Relaxed crystal structures

KTbTe4 (P4/nbm), relaxed in r2SCAN:
{"group": "P4/nbm", "origin": 2, "cell": {"a": 6.865, "c": 8.776}, "sites": [["K", "2a", 0.25, 0.25, 0], ["Tb", "2b", 0.25, 0.25, 0.5], ["Te", "8m", 0.1053, 0.8947, 0.2898]]}

KCuZnTe2 (I-4m2), relaxed in r2SCAN:
{"group": "I-4m2", "cell": {"a": 4.261, "c": 15.091}, "sites": [["K", "2a", 0, 0, 0], ["Cu", "2c", 0, 0.5, 0.25], ["Zn", "2d", 0, 0.5, 0.75], ["Te", "4e", 0, 0, 0.3584]]}

KAgCdTe2 (I-4m2), relaxed in r2SCAN:
{"group": "I-4m2", "cell": {"a": 4.524, "c": 15.448}, "sites": [["K", "2a", 0, 0, 0], ["Ag", "2c", 0, 0.5, 0.25], ["Cd", "2d", 0, 0.5, 0.75], ["Te", "4e", 0, 0, 0.3681]]}

KAgCdTe2 (I-4m2), relaxed in PBEsol:
{"group": "I-4m2", "cell": {"a": 4.45, "c": 15.121}, "sites": [["K", "2a", 0, 0, 0], ["Ag", "2c", 0, 0.5, 0.25], ["Cd", "2d", 0, 0.5, 0.75], ["Te", "4e", 0, 0, 0.3701]]}

KNaHgTe2 (I-4m2), relaxed in r2SCAN:
{"group": "I-4m2", "cell": {"a": 4.685, "c": 15.302}, "sites": [["K", "2a", 0, 0, 0], ["Na", "2c", 0, 0.5, 0.25], ["Hg", "2d", 0, 0.5, 0.75], ["Te", "4e", 0, 0, 0.3693]]}

KNa3HgTe3 (Pmm2), relaxed in r2SCAN:
{"group": "Pmm2", "cell": {"a": 4.96, "b": 4.818, "c": 11.441}, "sites": [["K", "1a", 0, 0, 0.008], ["Te", "1d", 0.5, 0.5, 0.1448], ["Na", "1b", 0, 0.5, 0.2985], ["Na", "1c", 0.5, 0, 0.3035], ["Te", "1a", 0, 0, 0.4781], ["Na", "1b", 0, 0.5, 0.6343], ["Hg", "1c", 0.5, 0, 0.6422], ["Te", "1d", 0.5, 0.5, 0.7817]]}

KNaCdTe2 (I-4m2), relaxed in r2SCAN:
{"group": "I-4m2", "cell": {"a": 4.702, "c": 15.37}, "sites": [["K", "2a", 0, 0, 0], ["Na", "2c", 0, 0.5, 0.25], ["Cd", "2d", 0, 0.5, 0.75], ["Te", "4e", 0, 0, 0.3661]]}

KTaTe3 (P63/mmc), relaxed in r2SCAN:
{"group": "P6_3/mmc", "cell": {"a": 7.964, "c": 6.312}, "sites": [["K", "2d", "1/3", "2/3", 0.75], ["Ta", "2a", 0, 0, 0], ["Te", "6h", 0.167, 0.334, 0.25]]}

KNaCdTe2 (P3m1), relaxed in r2SCAN:
{"group": "P3m1", "cell": {"a": 4.896, "c": 8.303}, "sites": [["K", "1a", 0, 0, 0.013], ["Te", "1b", "1/3", "2/3", 0.266], ["Te", "1c", "2/3", "1/3", 0.7347], ["Cd", "1b", "1/3", "2/3", 0.6071], ["Na", "1c", "2/3", "1/3", 0.3622]]}

KNaCdTe2 (Cccm), relaxed in r2SCAN:
{"group": "Cccm", "cell": {"a": 6.761, "b": 15.364, "c": 6.757}, "sites": [["K", "4f", 0.25, 0.75, 0], ["Cd", "4a", 0, 0, 0.25], ["Na", "4b", 0, 0.5, 0.25], ["Te", "8l", 0.2256, 0.1159, 0]]}

KNaCdTe2 (P2/m), relaxed in r2SCAN:
{"group": "P2/m", "cell": {"a": 8.68, "b": 4.82, "c": 8.316, "beta": 89.75}, "sites": [["K", "1a", 0, 0, 0], ["K", "1e", 0.5, 0.5, 0], ["Cd", "2m", 0.3348, 0, 0.6254], ["Na", "2n", 0.8387, 0.5, 0.6304], ["Te", "2m", 0.3491, 0, 0.2746], ["Te", "2n", 0.8205, 0.5, 0.2584]]}

KNaHgTe2 (P2/m), relaxed in r2SCAN:
{"group": "P2/m", "cell": {"a": 8.654, "b": 4.844, "c": 8.3, "beta": 90.67}, "sites": [["K", "1a", 0, 0, 0], ["K", "1e", 0.5, 0.5, 0], ["Hg", "2m", 0.3272, 0, 0.6298], ["Na", "2n", 0.8313, 0.5, 0.6249], ["Te", "2m", 0.351, 0, 0.2751], ["Te", "2n", 0.8266, 0.5, 0.2543]]}

KNaHgTe2 (P3m1), relaxed in r2SCAN:
{"group": "P3m1", "cell": {"a": 4.901, "c": 8.29}, "sites": [["K", "1a", 0, 0, 0.013], ["Te", "1b", "1/3", "2/3", 0.2658], ["Te", "1c", "2/3", "1/3", 0.7421], ["Hg", "1b", "1/3", "2/3", 0.6074], ["Na", "1c", "2/3", "1/3", 0.3711]]}
